Relaxed crystal structures

Sr2CoO4 (P21/c), relaxed in r2SCAN:
{"group": "P2_1/c", "cell": {"a": 5.853, "b": 7.223, "c": 11.047, "beta": 116.79}, "sites": [["Sr", "4e", 0.0205, 0.0014, 0.3043], ["Sr", "4e", 0.3015, 0.6477, 0.5718], ["Co", "4e", 0.3471, 0.2189, 0.5827], ["O", "4e", 0.1375, 0.1633, 0.137], ["O", "4e", 0.2662, 0.1711, 0.9214], ["O", "4e", 0.2713, 0.5184, 0.0629], ["O", "4e", 0.3213, 0.7467, 0.3052]]}

Na2RuO4 (Fddd), relaxed in r2SCAN:
{"group": "Fddd", "origin": 2, "cell": {"a": 6.311, "b": 12.656, "c": 10.27}, "sites": [["Na", "16g", 0.125, 0.125, 0.4406], ["Ru", "8a", 0.125, 0.125, 0.125], ["O", "32h", -0.0342, 0.049, 0.2317]]}

Cd2CoO4 (Fddd), relaxed in r2SCAN:
{"group": "Fddd", "origin": 2, "cell": {"a": 6.259, "b": 11.88, "c": 10.033}, "sites": [["Cd", "16g", 0.125, 0.125, 0.4422], ["Co", "8a", 0.125, 0.125, 0.125], ["O", "32h", -0.0398, 0.0486, 0.2391]]}

Cd2CoO4 (Fddd), relaxed in HSE06:
{"group": "Fddd", "origin": 2, "cell": {"a": 6.3, "b": 11.837, "c": 10.104}, "sites": [["Cd", "16g", 0.125, 0.125, 0.4392], ["Co", "8a", 0.125, 0.125, 0.125], ["O", "32h", -0.0372, 0.048, 0.2377]]}

CuAu2O4 (Fddd), relaxed in r2SCAN:
{"group": "Fddd", "origin": 2, "cell": {"a": 6.322, "b": 10.096, "c": 11.54}, "sites": [["Au", "16g", 0.125, 0.125, 0.4956], ["Cu", "8a", 0.125, 0.125, 0.125], ["O", "32h", -0.0688, 0.0717, 0.2483]]}

AgAu2O4 (Cmmm), relaxed in r2SCAN:
{"group": "Cmmm", "cell": {"a": 6.063, "b": 6.55, "c": 5.507}, "sites": [["Ag", "2a", 0, 0, 0], ["Au", "4f", 0.25, 0.25, 0.5], ["O", "8n", 0, 0.2413, 0.2623]]}

CuAu2O4 (Cmmm), relaxed in r2SCAN:
{"group": "Cmmm", "cell": {"a": 6.057, "b": 6.324, "c": 5.219}, "sites": [["Cu", "2a", 0, 0, 0], ["Au", "4f", 0.25, 0.25, 0.5], ["O", "8n", 0, 0.2255, 0.2486]]}

Ag2FeO4 (Fddd), relaxed in r2SCAN:
{"group": "Fddd", "origin": 2, "cell": {"a": 6.133, "b": 12.213, "c": 9.921}, "sites": [["Ag", "16g", 0.125, 0.125, 0.4674], ["Fe", "8a", 0.125, 0.125, 0.125], ["O", "32h", -0.0326, 0.0485, 0.224]]}

Ba2CoO4 (P21/c), relaxed in r2SCAN:
{"group": "P2_1/c", "cell": {"a": 5.989, "b": 7.625, "c": 11.757, "beta": 117.9}, "sites": [["Ba", "4e", 0.0399, -0.0042, 0.3089], ["Ba", "4e", 0.32, 0.6515, 0.5804], ["Co", "4e", 0.3367, 0.2236, 0.5812], ["O", "4e", 0.1378, 0.1726, 0.1378], ["O", "4e", 0.2347, 0.1831, 0.9231], ["O", "4e", 0.2968, 0.5073, 0.0757], ["O", "4e", 0.34, 0.7193, 0.321]]}

K2PtO4 (I4/mmm), relaxed in r2SCAN:
{"group": "I4/mmm", "cell": {"a": 6.198, "c": 7.003}, "sites": [["K", "4d", 0, 0.5, 0.25], ["Pt", "2a", 0, 0, 0], ["O", "8h", 0.2096, 0.2096, 0]]}

Ca2CoO4 (Fddd), relaxed in r2SCAN:
{"group": "Fddd", "origin": 2, "cell": {"a": 6.371, "b": 12.187, "c": 10.075}, "sites": [["Ca", "16g", 0.125, 0.125, 0.4342], ["Co", "8a", 0.125, 0.125, 0.125], ["O", "32h", -0.0386, 0.0522, 0.2399]]}

Ca2CoO4 (Pnma), relaxed in r2SCAN:
{"group": "Pbnm", "cell": {"a": 5.894, "b": 9.414, "c": 7.005}, "sites": [["Ca", "4a", 0, 0, 0], ["Ca", "4c", 0.9438, 0.677, 0.25], ["Co", "4c", -0.0085, 0.3521, 0.25], ["O", "8d", -0.0508, 0.2426, 0.047], ["O", "4c", 0.219, 0.4787, 0.25], ["O", "4c", 0.7421, 0.4682, 0.25]]}

Bi2CoO4 (Fddd), relaxed in r2SCAN:
{"group": "Fddd", "origin": 2, "cell": {"a": 6.901, "b": 11.81, "c": 10.448}, "sites": [["Bi", "16g", 0.125, 0.125, 0.4347], ["Co", "8a", 0.125, 0.125, 0.125], ["O", "32h", -0.0354, 0.0601, 0.2577]]}

Ca2CoO4 (Fddd), relaxed in PBE0:
{"group": "Fddd", "origin": 2, "cell": {"a": 6.367, "b": 12.211, "c": 10.098}, "sites": [["Ca", "16g", 0.125, 0.125, 0.4337], ["Co", "8a", 0.125, 0.125, 0.125], ["O", "32h", -0.0374, 0.0522, 0.2385]]}
